Relaxed point defects in Cu2InAlSeS3 (P1)

Each is one defect in a periodic cell, named by the atoms that it adds and removes. Nearby atoms may have rearranged, and its site needn't be the most stable one. Unless it was free, the lattice is the bulk crystal's, which may come from another functional.

One Cu vacancy (Al8Cu15In8S24Se8), relaxed in r2SCAN:
63
Lattice="-0.0439 10.9614 -0.0026 -10.9279 -5.4865 0.0026 -16.4247 -5.44 10.9445" pbc="T T T"
S -9.673 -3.886 1.212
S -12.357 -1.385 1.223
S -6.836 -1.36 1.225
S -9.711 1.537 1.221
S -4.231 1.557 1.233
S -12.393 4.048 1.206
S -6.909 4.076 1.226
S -4.298 6.996 1.225
In -13.689 -5.414 2.609
Cu -11.086 -2.739 2.577
In -8.258 0.112 2.65
Cu -11.139 2.735 2.572
Cu -5.648 2.741 2.59
In -8.316 5.63 2.599
Cu -5.668 8.224 2.599
In -13.743 0.109 2.654
S -12.298 -3.973 4.107
Se -15.235 -1.387 4.125
Se -9.755 -1.376 4.124
S -12.314 1.51 4.133
S -6.837 1.515 4.133
Se -15.256 4.107 4.12
Se -9.771 4.102 4.093
S -6.865 6.984 4.124
Al -16.551 0.126 5.447
Al -11.064 0.135 5.442
Al -11.087 5.612 5.409
Al -16.52 -5.352 5.455
Cu -19.156 -2.714 5.476
Cu -13.679 -2.733 5.474
Cu -19.162 2.763 5.479
Cu -13.708 2.765 5.476
S -17.901 -6.661 6.719
S -20.553 -4.111 6.705
S -15.09 -4.101 6.712
S -17.92 -1.193 6.712
S -12.449 -1.184 6.694
S -20.583 1.368 6.685
S -15.119 1.379 6.701
S -12.466 4.311 6.684
In -21.923 -8.099 8.136
Cu -19.264 -5.407 8.104
In -21.952 -2.609 8.125
Cu -19.337 0.015 8.054
Cu -13.855 0.028 8.051
Cu -13.89 5.476 8.062
In -16.511 -2.65 8.19
In -16.473 2.894 8.177
S -20.489 -6.695 9.592
Se -23.428 -4.12 9.589
S -20.538 -1.199 9.597
S -15.04 -1.197 9.59
Se -23.48 1.385 9.586
Se -18.007 1.371 9.585
S -15.065 4.283 9.606
Se -17.929 -4.143 9.681
Al -24.726 -8.051 10.938
Cu -27.367 -5.443 10.942
Cu -21.852 -5.429 10.944
Al -24.77 -2.585 10.87
Al -19.269 -2.601 10.875
Cu -21.95 0.028 10.943
Al -19.316 2.878 10.936
